Relaxed surfaces of W (Im-3m)

Miller indices refer to the conventional cell with roughly a = 3.2 Å. A slab's termination, or an adsorbate's site, needn't be the most stable one. Unless it was free, the lattice is the bulk crystal's, which may come from another functional.

A (110) slab (W4), relaxed in RPBE:
4
Lattice="2.7685 0 0 -0.9228 2.6102 0 0 0 21.5214" pbc="T T F"
W 0 0 7.443
W 0.923 1.305 9.625
W 0 0 11.897
W 0.923 1.305 14.078

A (110) slab with CO added as an adsorbate (COW24), relaxed in RPBE with the first 12 atoms held:
26
Lattice="3.6913 5.2203 0 -6.4598 2.6102 0 0 0 21.5214" pbc="T T F"
W 0 0 6.193
W -3.691 2.61 6.193
W -0.923 2.61 6.193
W 1.846 2.61 6.193
W -1.846 5.22 6.193
W 0.923 5.22 6.193
W -1.846 1.305 8.375
W 0.923 1.305 8.375
W -2.768 3.915 8.375
W 0 3.915 8.375
W 2.768 3.915 8.375
W -0.923 6.525 8.375
W -3.697 2.595 10.633
W -1.836 5.23 10.633
W 0.927 5.217 10.636
W -0.004 0.003 10.651
W -0.935 2.618 10.653
W -4.601 5.21 10.656
W -1.843 1.309 12.837
W 0.899 1.302 12.826
W 0.01 3.906 12.826
W 2.756 3.942 12.829
W -0.903 6.513 12.805
W -2.767 3.917 12.933
C -3.345 4.373 14.834
O -3.621 4.591 15.951

A (110) slab with CO added as an adsorbate (COW24), relaxed in RPBE with the first 12 atoms held:
26
Lattice="3.6913 5.2203 0 -6.4598 2.6102 0 0 0 21.5214" pbc="T T F"
W 0 0 6.193
W -3.691 2.61 6.193
W -0.923 2.61 6.193
W 1.846 2.61 6.193
W -1.846 5.22 6.193
W 0.923 5.22 6.193
W -1.846 1.305 8.375
W 0.923 1.305 8.375
W -2.768 3.915 8.375
W 0 3.915 8.375
W 2.768 3.915 8.375
W -0.923 6.525 8.375
W -0.002 0.002 10.641
W 1.84 2.603 10.595
W -3.699 2.619 10.654
W -0.914 2.603 10.653
W -1.858 5.225 10.651
W 0.926 5.215 10.654
W -1.904 1.322 12.838
W -2.764 3.914 12.822
W -0.004 3.923 12.821
W -0.894 6.49 12.838
W -5.508 3.949 12.902
W 2.795 3.974 12.897
C -2.825 7.731 14.308
O -5.932 3.355 15.048
